Relaxed structures from a DFT study of P on Si's site at the coherent twin boundary on (111) in SiC (F-43m)

They can include metastable forms and reference structures, such as a clean host or a free molecule. Learned potentials proposed many of the starting structures, and made any amorphous part.

A guest at one site (C168PSi167, charge +1), relaxed in r2SCAN:
336
Lattice="9.2414 -5.3355 0 0 10.671 0 0 0 35.2273" pbc="T T T"
C 4.622 -2.669 1.882
C 7.702 -2.668 1.882
C 0.001 -0.001 1.881
C 3.081 -0.001 1.881
C 6.162 -0.001 1.881
C 1.541 2.667 1.881
C 4.622 2.667 1.881
C 7.702 2.667 1.882
C 0.001 5.335 1.882
C 3.081 5.335 1.881
C 6.162 5.335 1.882
C 1.541 8.002 1.882
Si 6.162 -3.558 2.504
Si 1.541 -0.89 2.503
Si 4.622 -0.89 2.503
Si 7.702 -0.89 2.504
Si 0.001 1.778 2.503
Si 3.081 1.778 2.503
Si 6.162 1.778 2.503
Si 1.541 4.446 2.503
Si 4.622 4.446 2.503
Si 7.702 4.446 2.504
Si 0.001 7.113 2.504
Si 3.081 7.113 2.504
C 6.162 -3.558 4.4
C 1.541 -0.89 4.397
C 4.622 -0.89 4.397
C 7.702 -0.89 4.398
C 0.001 1.778 4.397
C 3.081 1.778 4.397
C 6.162 1.778 4.397
C 1.541 4.445 4.397
C 4.622 4.445 4.397
C 7.703 4.446 4.398
C 0.001 7.113 4.4
C 3.081 7.113 4.398
Si 7.703 -4.447 5.019
Si 3.081 -1.78 5.017
Si 6.162 -1.779 5.019
Si 1.541 0.888 5.016
Si 4.622 0.888 5.016
Si 7.701 0.888 5.019
Si 0.001 3.556 5.017
Si 3.081 3.556 5.016
Si 6.162 3.556 5.017
Si 1.542 6.223 5.019
Si 4.621 6.223 5.019
Si 0.001 8.892 5.019
C 7.704 -4.447 6.915
C 6.161 -1.778 6.915
C 1.542 0.889 6.912
C 4.621 0.889 6.912
C 7.701 0.889 6.915
C 0 3.557 6.912
C 3.081 3.555 6.912
C 6.163 3.557 6.912
C 1.542 6.223 6.915
C 4.621 6.223 6.915
C 0.002 8.893 6.915
C 3.081 8.891 6.912
Si 7.701 -2.668 7.538
Si 0.003 0.001 7.539
Si 3.081 -0.002 7.531
Si 6.159 0.001 7.539
Si 1.54 2.668 7.531
Si 4.623 2.668 7.531
Si 7.703 2.668 7.538
Si 0 5.335 7.538
Si 3.081 5.332 7.539
Si 6.163 5.335 7.538
Si 1.541 8.001 7.538
Si 4.621 8.001 7.538
C 7.7 -2.666 9.437
C 0.008 0.004 9.448
C 3.081 -0.003 9.434
C 6.154 0.004 9.447
C 9.239 0 9.437
C 1.539 2.668 9.435
C 4.623 2.668 9.434
C 7.704 2.67 9.437
C 3.081 5.326 9.448
C 6.165 5.335 9.437
C 1.542 8 9.437
C 4.62 8 9.437
Si 1.551 0.895 10.042
Si 4.611 0.895 10.042
Si 3.081 3.545 10.042
Si 7.704 -4.443 10.057
Si 6.158 -1.779 10.057
Si 9.237 -1.776 10.055
Si 7.7 0.892 10.057
Si 6.167 3.559 10.055
Si 1.539 6.221 10.057
Si 4.624 6.221 10.057
Si 0.005 8.892 10.057
Si 3.081 8.886 10.055
C 7.714 -4.443 11.947
C 6.153 -1.77 11.947
C 9.238 -1.776 11.947
C 7.69 0.892 11.947
C 6.166 3.559 11.947
C 1.544 6.212 11.947
C 4.618 6.212 11.947
C 0.009 8.901 11.947
C 3.081 8.887 11.947
C 1.593 0.919 11.968
C 4.569 0.919 11.968
C 3.081 3.497 11.968
Si 6.161 -3.557 12.58
Si 9.237 -3.541 12.587
Si 4.61 -0.902 12.587
Si 7.695 -0.886 12.58
P 3.081 1.778 12.576
Si 6.167 1.794 12.587
Si 1.524 4.442 12.587
Si 4.638 4.442 12.587
Si 7.708 4.45 12.58
Si 0.001 7.114 12.58
Si 3.081 7.106 12.58
Si 1.552 9.769 12.587
C 3.081 1.778 14.397
C 6.161 -3.557 14.461
C 9.24 -3.557 14.462
C 4.622 -0.89 14.462
C 7.701 -0.889 14.462
C 6.162 1.778 14.462
C 1.54 4.447 14.462
C 4.621 4.447 14.462
C 7.702 4.447 14.462
C 0 7.114 14.461
C 3.081 7.113 14.462
C 1.54 9.781 14.462
Si 7.697 -2.666 15.098
Si 3.081 -0.017 15.088
Si 6.164 -0.001 15.098
Si 9.238 0.003 15.098
Si 1.525 2.676 15.088
Si 4.636 2.676 15.088
Si 7.706 2.67 15.098
Si 3.081 5.338 15.098
Si 6.165 5.338 15.098
Si 9.239 5.334 15.098
Si 1.54 7.999 15.098
Si 4.621 7.999 15.098
C 4.621 -2.667 16.976
C 7.702 -2.668 16.976
C 0 0 16.976
C 3.081 0.008 16.964
C 6.161 0 16.976
C 1.547 2.664 16.964
C 4.614 2.664 16.964
C 7.701 2.667 16.976
C 0.001 5.336 16.976
C 3.081 5.336 16.976
C 6.16 5.336 16.976
C 1.54 8.004 16.976
Si 7.701 -4.446 17.612
Si 3.081 -1.778 17.606
Si 6.162 -1.779 17.612
Si 1.539 0.889 17.608
Si 4.622 0.889 17.608
Si 7.702 0.889 17.612
Si 0.001 3.557 17.606
Si 3.081 3.559 17.608
Si 6.16 3.557 17.606
Si 1.54 6.226 17.612
Si 4.621 6.226 17.612
Si 0 8.892 17.612
C 7.701 -4.446 19.49
C 3.081 -1.775 19.486
C 6.162 -1.778 19.49
C 1.541 0.89 19.487
C 4.62 0.89 19.487
C 7.702 0.889 19.491
C 0.003 3.556 19.486
C 3.081 3.557 19.487
C 6.158 3.556 19.486
C 1.541 6.226 19.49
C 4.621 6.226 19.49
C 0 8.893 19.49
Si 6.161 -3.557 20.125
Si 1.54 -0.888 20.123
Si 4.621 -0.888 20.123
Si 7.702 -0.89 20.123
Si 0 1.778 20.123
Si 3.081 1.779 20.123
Si 6.161 1.778 20.123
Si 1.541 4.447 20.123
Si 4.62 4.447 20.123
Si 7.7 4.446 20.123
Si 0 7.114 20.125
Si 3.081 7.116 20.123
C 6.161 -3.557 22.006
C 1.54 -0.889 22.004
C 4.621 -0.889 22.004
C 7.702 -0.89 22.004
C 0.001 1.779 22.004
C 3.081 1.779 22.004
C 6.161 1.779 22.004
C 1.541 4.446 22.004
C 4.621 4.446 22.004
C 7.7 4.446 22.004
C 0 7.114 22.006
C 3.081 7.115 22.004
Si 4.621 -2.667 22.637
Si 7.702 -2.668 22.637
Si 0 0 22.637
Si 3.081 0 22.637
Si 6.162 0 22.637
Si 1.541 2.668 22.637
Si 4.621 2.668 22.637
Si 7.701 2.668 22.637
Si 0.001 5.336 22.637
Si 3.081 5.336 22.637
Si 6.161 5.336 22.637
Si 1.54 8.004 22.637
C 4.621 -2.667 24.52
C 7.702 -2.668 24.52
C 0 0 24.519
C 3.081 0 24.519
C 6.161 0 24.519
C 1.541 2.668 24.519
C 4.621 2.668 24.519
C 7.701 2.668 24.52
C 0.001 5.336 24.52
C 3.081 5.336 24.519
C 6.161 5.336 24.52
C 1.541 8.004 24.52
Si 7.701 -4.446 25.155
Si 3.081 -1.778 25.155
Si 6.161 -1.778 25.155
Si 1.541 0.889 25.155
Si 4.621 0.889 25.155
Si 7.702 0.889 25.155
Si 0 3.557 25.155
Si 3.081 3.557 25.155
Si 6.161 3.557 25.155
Si 1.541 6.225 25.155
Si 4.621 6.225 25.155
Si 0 8.893 25.155
C 7.702 -4.446 27.046
C 3.081 -1.778 27.046
C 6.161 -1.778 27.046
C 1.541 0.889 27.045
C 4.621 0.889 27.045
C 7.702 0.889 27.046
C 0.001 3.557 27.046
C 3.081 3.557 27.045
C 6.161 3.557 27.046
C 1.541 6.225 27.046
C 4.621 6.225 27.046
C 0 8.893 27.046
Si 4.621 -2.668 27.673
Si 7.702 -2.668 27.673
Si 0.001 0 27.673
Si 3.081 0 27.673
Si 6.161 0 27.673
Si 1.541 2.668 27.673
Si 4.621 2.668 27.673
Si 7.702 2.668 27.673
Si 0.001 5.335 27.673
Si 3.081 5.336 27.673
Si 6.161 5.336 27.673
Si 1.541 8.003 27.673
C 4.621 -2.668 29.559
C 7.702 -2.668 29.559
C 0.001 0 29.559
C 3.081 0 29.559
C 6.162 0 29.559
C 1.541 2.668 29.559
C 4.621 2.668 29.559
C 7.702 2.668 29.559
C 0.001 5.335 29.559
C 3.081 5.335 29.559
C 6.162 5.335 29.559
C 1.541 8.003 29.559
Si 6.162 -3.557 30.187
Si 1.541 -0.889 30.187
Si 4.621 -0.889 30.187
Si 7.702 -0.889 30.187
Si 0.001 1.778 30.187
Si 3.081 1.778 30.187
Si 6.162 1.778 30.187
Si 1.541 4.446 30.187
Si 4.621 4.446 30.187
Si 7.702 4.446 30.187
Si 0.001 7.114 30.187
Si 3.081 7.114 30.187
C 6.162 -3.557 32.076
C 1.541 -0.89 32.076
C 4.621 -0.89 32.076
C 7.702 -0.89 32.076
C 0.001 1.778 32.076
C 3.081 1.778 32.076
C 6.162 1.778 32.076
C 1.541 4.446 32.076
C 4.622 4.446 32.076
C 7.702 4.446 32.076
C 0.001 7.114 32.076
C 3.081 7.114 32.076
Si 7.702 -4.447 32.702
Si 3.081 -1.779 32.702
Si 6.162 -1.779 32.702
Si 1.541 0.889 32.702
Si 4.622 0.889 32.702
Si 7.702 0.889 32.702
Si 0.001 3.557 32.702
Si 3.081 3.557 32.702
Si 6.162 3.557 32.702
Si 1.541 6.224 32.702
Si 4.622 6.224 32.702
Si 0.001 8.892 32.702
C 7.702 -4.447 34.592
C 3.081 -1.779 34.592
C 6.162 -1.779 34.592
C 1.541 0.889 34.592
C 4.622 0.889 34.592
C 7.702 0.889 34.592
C 0.001 3.556 34.592
C 3.081 3.556 34.592
C 6.162 3.556 34.592
C 1.541 6.224 34.592
C 4.622 6.224 34.592
C 0.001 8.892 34.592
Si 4.622 -2.668 35.216
Si 7.702 -2.668 35.216
Si 0.001 -0.001 35.216
Si 3.081 -0.001 35.216
Si 6.162 -0.001 35.216
Si 1.541 2.667 35.216
Si 4.622 2.667 35.216
Si 7.702 2.667 35.216
Si 0.001 5.335 35.216
Si 3.081 5.335 35.216
Si 6.162 5.335 35.216
Si 1.541 8.003 35.216

A guest at one site (C168PSi167, charge +1), relaxed in r2SCAN:
336
Lattice="9.2414 -5.3355 0 0 10.671 0 0 0 35.2273" pbc="T T T"
C 4.621 -2.668 1.88
C 7.701 -2.668 1.88
C 0 -0.001 1.88
C 3.081 0 1.88
C 6.161 -0.001 1.88
C 1.54 2.667 1.88
C 4.621 2.667 1.88
C 7.701 2.667 1.88
C 0 5.335 1.88
C 3.081 5.335 1.88
C 6.161 5.335 1.88
C 1.54 8.003 1.88
Si 6.161 -3.557 2.504
Si 1.54 -0.89 2.504
Si 4.621 -0.89 2.504
Si 7.701 -0.89 2.504
Si 0 1.778 2.504
Si 3.081 1.778 2.504
Si 6.161 1.778 2.504
Si 1.541 4.446 2.504
Si 4.621 4.446 2.504
Si 7.701 4.446 2.504
Si 0 7.113 2.504
Si 3.081 7.113 2.504
C 6.161 -3.558 4.396
C 1.54 -0.89 4.396
C 4.621 -0.89 4.397
C 7.701 -0.89 4.397
C 0 1.778 4.396
C 3.081 1.778 4.396
C 6.161 1.778 4.397
C 1.541 4.445 4.397
C 4.621 4.446 4.397
C 7.701 4.446 4.396
C 0 7.113 4.396
C 3.08 7.113 4.397
Si 7.701 -4.447 5.018
Si 3.081 -1.779 5.018
Si 6.161 -1.779 5.019
Si 1.541 0.889 5.018
Si 4.621 0.889 5.019
Si 7.702 0.888 5.019
Si 0 3.556 5.018
Si 3.081 3.556 5.019
Si 6.161 3.556 5.018
Si 1.54 6.224 5.019
Si 4.621 6.224 5.019
Si 0 8.892 5.018
C 7.701 -4.447 6.912
C 3.08 -1.779 6.912
C 6.161 -1.779 6.912
C 1.541 0.889 6.912
C 4.621 0.889 6.912
C 7.702 0.888 6.912
C 0 3.556 6.912
C 3.081 3.556 6.912
C 6.162 3.557 6.912
C 1.54 6.224 6.912
C 4.621 6.225 6.912
C 0 8.892 6.912
Si 4.62 -2.668 7.538
Si 7.701 -2.668 7.537
Si 0 -0.001 7.535
Si 3.081 -0.001 7.536
Si 6.161 -0.001 7.537
Si 1.541 2.667 7.537
Si 4.622 2.668 7.538
Si 7.701 2.667 7.536
Si 0 5.334 7.538
Si 3.081 5.335 7.537
Si 6.161 5.335 7.537
Si 1.541 8.002 7.536
C 4.619 -2.667 9.44
C 7.701 -2.668 9.437
C 0 -0.001 9.436
C 3.082 0 9.437
C 6.161 -0.001 9.436
C 1.542 2.667 9.437
C 4.624 2.669 9.44
C 7.702 2.666 9.437
C 0 5.332 9.44
C 3.081 5.335 9.436
C 6.161 5.336 9.437
C 1.54 8.002 9.437
Si 7.7 -4.446 10.049
Si 1.542 0.889 10.049
Si 0 8.89 10.049
Si 3.078 -1.777 10.057
Si 6.16 -1.778 10.055
Si 4.623 0.89 10.055
Si 7.702 0.887 10.055
Si 0 3.553 10.057
Si 3.083 3.557 10.055
Si 6.165 3.558 10.057
Si 1.541 6.222 10.055
Si 4.619 6.225 10.055
C 7.7 -4.446 11.947
C 6.158 -1.778 11.949
C 1.543 0.89 11.947
C 4.623 0.891 11.949
C 7.703 0.886 11.949
C 3.084 3.557 11.949
C 1.54 6.221 11.949
C 4.619 6.227 11.949
C 0.001 8.89 11.947
C 3.074 -1.775 11.96
C 0.001 3.548 11.96
C 6.169 3.561 11.96
Si 6.156 -3.555 12.57
Si 1.531 -0.884 12.558
Si 4.619 -0.886 12.572
Si 7.7 -0.893 12.572
Si 0.001 1.766 12.558
Si 3.086 1.781 12.57
Si 6.166 1.778 12.572
Si 1.543 4.442 12.572
Si 4.623 4.449 12.572
Si 7.712 4.452 12.558
Si 0 7.108 12.57
Si 3.077 7.113 12.572
C 6.157 -3.555 14.462
C 1.489 -0.86 14.484
C 4.609 -0.886 14.463
C 7.705 -0.902 14.463
C 0.001 1.718 14.484
C 3.086 1.781 14.462
C 6.171 1.787 14.463
C 1.538 4.434 14.463
C 4.634 4.449 14.463
C 7.754 4.476 14.484
C 0.001 7.109 14.462
C 3.072 7.123 14.463
Si 4.615 -2.664 15.095
Si 7.685 -2.672 15.102
P 0.001 0 15.092
Si 3.086 0.016 15.102
Si 6.162 0 15.095
Si 1.558 2.664 15.102
Si 4.628 2.671 15.095
Si 7.713 2.655 15.102
Si 0.001 5.327 15.095
Si 3.081 5.335 15.095
Si 6.156 5.351 15.102
Si 1.53 7.99 15.102
C 0.001 0 16.913
C 4.621 -2.667 16.977
C 7.702 -2.667 16.978
C 3.083 0 16.978
C 6.162 0 16.977
C 1.542 2.669 16.978
C 4.622 2.668 16.977
C 7.701 2.667 16.978
C 0.001 5.334 16.977
C 3.081 5.335 16.976
C 6.16 5.335 16.978
C 1.542 8.002 16.978
Si 7.687 -4.438 17.603
Si 3.084 -1.78 17.614
Si 6.158 -1.776 17.613
Si 1.556 0.898 17.603
Si 4.626 0.891 17.613
Si 7.702 0.885 17.613
Si 0.001 3.56 17.614
Si 3.085 3.56 17.613
Si 6.159 3.556 17.614
Si 1.542 6.22 17.613
Si 4.617 6.226 17.613
Si 0.001 8.875 17.603
C 7.709 -4.45 19.479
C 3.082 -1.779 19.491
C 6.163 -1.778 19.491
C 1.534 0.885 19.479
C 4.621 0.889 19.491
C 7.702 0.89 19.491
C 0.001 3.558 19.491
C 3.081 3.557 19.491
C 6.162 3.557 19.491
C 1.542 6.226 19.491
C 4.622 6.224 19.491
C 0.001 8.901 19.479
Si 6.163 -3.557 20.122
Si 1.543 -0.89 20.123
Si 4.622 -0.89 20.127
Si 7.702 -0.888 20.127
Si 0.001 1.78 20.123
Si 3.081 1.778 20.122
Si 6.161 1.778 20.127
Si 1.541 4.447 20.127
Si 4.621 4.446 20.127
Si 7.701 4.446 20.123
Si 0.001 7.115 20.122
Si 3.082 7.114 20.127
C 6.165 -3.558 22.002
C 1.541 -0.889 22.002
C 4.622 -0.889 22.006
C 7.702 -0.889 22.006
C 0.001 1.778 22.002
C 3.079 1.777 22.002
C 6.161 1.779 22.006
C 1.541 4.447 22.006
C 4.621 4.446 22.006
C 7.703 4.447 22.002
C 0.001 7.117 22.002
C 3.082 7.114 22.006
Si 4.623 -2.668 22.638
Si 7.703 -2.667 22.638
Si 0.001 0 22.638
Si 3.081 0 22.638
Si 6.162 0 22.64
Si 1.541 2.668 22.638
Si 4.621 2.667 22.638
Si 7.702 2.669 22.638
Si 0.001 5.337 22.638
Si 3.082 5.336 22.64
Si 6.162 5.335 22.638
Si 1.542 8.004 22.638
C 4.623 -2.668 24.519
C 7.702 -2.668 24.519
C 0.001 0 24.518
C 3.081 0 24.519
C 6.162 0 24.52
C 1.541 2.668 24.519
C 4.621 2.667 24.519
C 7.702 2.668 24.519
C 0.001 5.337 24.519
C 3.081 5.336 24.52
C 6.162 5.336 24.519
C 1.541 8.004 24.519
Si 7.702 -4.446 25.156
Si 3.082 -1.778 25.156
Si 6.162 -1.778 25.157
Si 1.541 0.889 25.156
Si 4.621 0.889 25.157
Si 7.702 0.89 25.157
Si 0.001 3.558 25.156
Si 3.081 3.557 25.157
Si 6.161 3.557 25.156
Si 1.541 6.225 25.157
Si 4.622 6.225 25.157
Si 0.001 8.893 25.156
C 7.702 -4.446 27.045
C 3.081 -1.778 27.045
C 6.162 -1.778 27.045
C 1.541 0.889 27.045
C 4.621 0.889 27.045
C 7.702 0.89 27.045
C 0.001 3.557 27.045
C 3.081 3.557 27.045
C 6.161 3.557 27.045
C 1.541 6.225 27.045
C 4.622 6.225 27.045
C 0.001 8.893 27.045
Si 4.622 -2.668 27.675
Si 7.702 -2.668 27.675
Si 0.001 0 27.675
Si 3.081 0 27.675
Si 6.162 0 27.675
Si 1.541 2.668 27.675
Si 4.621 2.668 27.675
Si 7.702 2.668 27.674
Si 0.001 5.336 27.675
Si 3.081 5.336 27.675
Si 6.162 5.336 27.675
Si 1.541 8.004 27.674
C 4.621 -2.668 29.559
C 7.702 -2.668 29.559
C 0.001 0 29.559
C 3.081 0 29.559
C 6.161 0 29.559
C 1.541 2.668 29.559
C 4.621 2.668 29.559
C 7.702 2.668 29.559
C 0.001 5.336 29.559
C 3.081 5.336 29.559
C 6.162 5.335 29.559
C 1.541 8.003 29.559
Si 6.162 -3.557 30.189
Si 1.541 -0.889 30.189
Si 4.621 -0.889 30.189
Si 7.702 -0.889 30.189
Si 0.001 1.778 30.189
Si 3.081 1.778 30.189
Si 6.161 1.779 30.189
Si 1.541 4.446 30.189
Si 4.621 4.446 30.189
Si 7.702 4.446 30.189
Si 0.001 7.114 30.189
Si 3.081 7.114 30.189
C 6.161 -3.557 32.075
C 1.541 -0.889 32.075
C 4.621 -0.889 32.075
C 7.702 -0.889 32.075
C 0 1.778 32.075
C 3.081 1.778 32.075
C 6.161 1.778 32.075
C 1.541 4.446 32.075
C 4.621 4.446 32.075
C 7.702 4.446 32.075
C 0 7.114 32.075
C 3.081 7.114 32.075
Si 7.702 -4.446 32.703
Si 3.081 -1.779 32.703
Si 6.161 -1.779 32.703
Si 1.541 0.889 32.703
Si 4.621 0.889 32.703
Si 7.702 0.889 32.703
Si 0 3.557 32.703
Si 3.081 3.557 32.703
Si 6.161 3.557 32.703
Si 1.541 6.225 32.703
Si 4.621 6.225 32.703
Si 0 8.892 32.703
C 7.701 -4.447 34.591
C 3.081 -1.779 34.591
C 6.161 -1.779 34.591
C 1.541 0.889 34.591
C 4.621 0.889 34.591
C 7.701 0.889 34.591
C 0 3.557 34.591
C 3.081 3.557 34.591
C 6.161 3.557 34.591
C 1.54 6.224 34.591
C 4.621 6.224 34.591
C 0 8.892 34.591
Si 4.621 -2.668 35.217
Si 7.701 -2.668 35.217
Si 0 0 35.217
Si 3.081 0 35.217
Si 6.161 0 35.217
Si 1.541 2.667 35.217
Si 4.621 2.667 35.217
Si 7.701 2.667 35.217
Si 0 5.335 35.217
Si 3.081 5.335 35.217
Si 6.161 5.335 35.217
Si 1.541 8.003 35.217
